Relaxed structures from a DFT study of SiO adsorbed on Ru(10-11)

They can include metastable forms and reference structures, such as a clean host or a free molecule. Learned potentials proposed many of the starting structures, and made any amorphous part.

A slab (ORu56Si), relaxed in rev-vdW-DF2 with the first 28 atoms held:
58
Lattice="9.7555 0 0 -4.8777 9.4871 0 0 0 22.5" pbc="T T F"
Ru 3.493 0 6
Ru 8.371 1.355 6
Ru 3.493 2.711 6
Ru -1.385 4.066 6
Ru 3.493 5.421 6
Ru -1.385 6.777 6
Ru 3.493 8.132 6
Ru 0.866 0 6.343
Ru 5.743 1.355 6.343
Ru 0.866 2.711 6.343
Ru 5.744 4.066 6.343
Ru 0.866 5.421 6.343
Ru 5.744 6.777 6.343
Ru 0.866 8.132 6.343
Ru 7.241 0 8.058
Ru 2.363 1.355 8.058
Ru 7.241 2.711 8.058
Ru 2.363 4.066 8.058
Ru -2.515 5.421 8.058
Ru 2.363 6.777 8.058
Ru -2.515 8.132 8.058
Ru 4.614 0 8.401
Ru -0.264 1.355 8.401
Ru 4.614 2.711 8.401
Ru -0.264 4.066 8.401
Ru 4.614 5.421 8.401
Ru -0.264 6.777 8.401
Ru 4.614 8.132 8.401
Ru 1.23 0.016 10.135
Ru 6.11 4.066 10.135
Ru 1.219 5.438 10.136
Ru 1.22 8.132 10.135
Ru 6.097 1.361 10.153
Ru 1.22 2.721 10.153
Ru 6.105 6.783 10.164
Ru 3.473 1.371 10.483
Ru 8.353 2.707 10.486
Ru 3.474 4.083 10.496
Ru -1.405 5.428 10.481
Ru 3.477 6.783 10.497
Ru -1.406 8.137 10.482
Ru 3.474 9.479 10.498
Ru 4.999 0.005 12.141
Ru 0.129 1.371 12.141
Ru 5.008 2.71 12.142
Ru 0.123 4.077 12.14
Ru 0.134 6.785 12.143
Ru 5.036 5.416 12.177
Ru 5.039 8.146 12.177
Ru 2.345 0.017 12.425
Ru 7.215 1.365 12.427
Ru 2.338 2.713 12.428
Ru 7.224 4.065 12.425
Ru -2.5 6.781 12.438
Ru 2.317 5.391 12.469
Ru 2.316 8.179 12.467
Si 3.848 6.784 13.869
O 3.859 6.779 15.418

A slab (ORu56Si), relaxed in rev-vdW-DF2 with the first 28 atoms held:
58
Lattice="9.7555 0 0 -4.8777 9.4871 0 0 0 22.5" pbc="T T F"
Ru 3.493 0 6
Ru 8.371 1.355 6
Ru 3.493 2.711 6
Ru -1.385 4.066 6
Ru 3.493 5.421 6
Ru -1.385 6.777 6
Ru 3.493 8.132 6
Ru 0.866 0 6.343
Ru 5.743 1.355 6.343
Ru 0.866 2.711 6.343
Ru 5.744 4.066 6.343
Ru 0.866 5.421 6.343
Ru 5.744 6.777 6.343
Ru 0.866 8.132 6.343
Ru 7.241 0 8.058
Ru 2.363 1.355 8.058
Ru 7.241 2.711 8.058
Ru 2.363 4.066 8.058
Ru -2.515 5.421 8.058
Ru 2.363 6.777 8.058
Ru -2.515 8.132 8.058
Ru 4.614 0 8.401
Ru -0.264 1.355 8.401
Ru 4.614 2.711 8.401
Ru -0.264 4.066 8.401
Ru 4.614 5.421 8.401
Ru -0.264 6.777 8.401
Ru 4.614 8.132 8.401
Ru 1.234 0.001 10.134
Ru 1.232 5.436 10.132
Ru 6.097 6.777 10.149
Ru 6.106 1.361 10.155
Ru 1.222 2.717 10.16
Ru 6.108 4.075 10.157
Ru 1.221 8.146 10.15
Ru 8.352 0.014 10.494
Ru 3.474 1.364 10.478
Ru 8.353 2.715 10.495
Ru 3.474 4.07 10.479
Ru -1.4 5.419 10.495
Ru 3.47 6.794 10.482
Ru -1.405 8.126 10.483
Ru 4.994 0.003 12.14
Ru 4.971 2.719 12.137
Ru 4.992 5.431 12.139
Ru 0.134 6.803 12.141
Ru 5.018 8.122 12.139
Ru 0.152 1.33 12.184
Ru 0.15 4.102 12.184
Ru 2.393 2.717 12.431
Ru 2.355 5.452 12.423
Ru -2.539 6.771 12.422
Ru 2.34 8.146 12.423
Ru -2.521 9.472 12.425
Ru 7.188 1.312 12.496
Ru 7.189 4.124 12.503
Si -0.715 2.715 13.881
O 7.372 2.716 14.116

A slab (ORu56Si), relaxed in rev-vdW-DF2 with the first 28 atoms held:
58
Lattice="9.7555 0 0 -4.8777 9.4871 0 0 0 22.5" pbc="T T F"
Ru 3.493 0 6
Ru 8.371 1.355 6
Ru 3.493 2.711 6
Ru -1.385 4.066 6
Ru 3.493 5.421 6
Ru -1.385 6.777 6
Ru 3.493 8.132 6
Ru 0.866 0 6.343
Ru 5.743 1.355 6.343
Ru 0.866 2.711 6.343
Ru 5.744 4.066 6.343
Ru 0.866 5.421 6.343
Ru 5.744 6.777 6.343
Ru 0.866 8.132 6.343
Ru 7.241 0 8.058
Ru 2.363 1.355 8.058
Ru 7.241 2.711 8.058
Ru 2.363 4.066 8.058
Ru -2.515 5.421 8.058
Ru 2.363 6.777 8.058
Ru -2.515 8.132 8.058
Ru 4.614 0 8.401
Ru -0.264 1.355 8.401
Ru 4.614 2.711 8.401
Ru -0.264 4.066 8.401
Ru 4.614 5.421 8.401
Ru -0.264 6.777 8.401
Ru 4.614 8.132 8.401
Ru 6.1 1.367 10.123
Ru 6.102 4.062 10.136
Ru 1.233 5.435 10.133
Ru 1.218 0.011 10.158
Ru 1.227 2.712 10.168
Ru 6.093 6.782 10.156
Ru 1.222 8.146 10.151
Ru 8.346 0.011 10.492
Ru 3.469 1.358 10.478
Ru 8.353 2.717 10.503
Ru 3.477 4.066 10.481
Ru -1.399 5.413 10.488
Ru 3.475 6.787 10.482
Ru -1.413 8.134 10.478
Ru 5.027 0.012 12.135
Ru 5.023 2.711 12.136
Ru 4.999 5.421 12.142
Ru 0.128 6.796 12.133
Ru 5.021 8.118 12.134
Ru 0.138 1.325 12.202
Ru 0.189 4.092 12.185
Ru 2.398 2.698 12.442
Ru 2.362 5.449 12.425
Ru -2.534 6.792 12.426
Ru 2.337 8.113 12.42
Ru -2.505 9.477 12.428
Ru 7.189 1.314 12.526
Ru 7.198 4.14 12.48
Si -1.024 3.018 13.897
O 8.718 1.346 14.022

A slab (ORu56Si), relaxed in rev-vdW-DF2 with the first 28 atoms held:
58
Lattice="9.7555 0 0 -4.8777 9.4871 0 0 0 22.5" pbc="T T F"
Ru 3.493 0 6
Ru 8.371 1.355 6
Ru 3.493 2.711 6
Ru -1.385 4.066 6
Ru 3.493 5.421 6
Ru -1.385 6.777 6
Ru 3.493 8.132 6
Ru 0.866 0 6.343
Ru 5.743 1.355 6.343
Ru 0.866 2.711 6.343
Ru 5.744 4.066 6.343
Ru 0.866 5.421 6.343
Ru 5.744 6.777 6.343
Ru 0.866 8.132 6.343
Ru 7.241 0 8.058
Ru 2.363 1.355 8.058
Ru 7.241 2.711 8.058
Ru 2.363 4.066 8.058
Ru -2.515 5.421 8.058
Ru 2.363 6.777 8.058
Ru -2.515 8.132 8.058
Ru 4.614 0 8.401
Ru -0.264 1.355 8.401
Ru 4.614 2.711 8.401
Ru -0.264 4.066 8.401
Ru 4.614 5.421 8.401
Ru -0.264 6.777 8.401
Ru 4.614 8.132 8.401
Ru 1.211 -0.001 10.121
Ru 1.226 5.426 10.148
Ru 6.087 6.79 10.119
Ru 1.232 8.138 10.148
Ru 6.102 1.364 10.151
Ru 1.209 2.715 10.152
Ru 6.089 4.076 10.152
Ru 8.348 0.001 10.489
Ru 3.483 1.343 10.503
Ru 8.343 2.722 10.482
Ru 3.465 4.065 10.48
Ru -1.393 5.446 10.501
Ru 3.472 6.783 10.491
Ru -1.417 8.138 10.497
Ru 0.13 1.357 12.139
Ru 5.007 2.724 12.141
Ru 0.128 4.065 12.141
Ru 5.008 5.429 12.141
Ru 5.007 8.138 12.145
Ru 5.049 0.021 12.169
Ru 0.172 6.765 12.17
Ru 7.254 1.413 12.43
Ru 2.337 2.724 12.424
Ru 7.216 4.064 12.424
Ru 2.38 5.376 12.43
Ru 2.327 0.052 12.491
Ru -2.553 6.737 12.493
Ru 2.391 8.138 12.459
Si -1.225 8.13 13.889
O 0.478 8.139 13.897
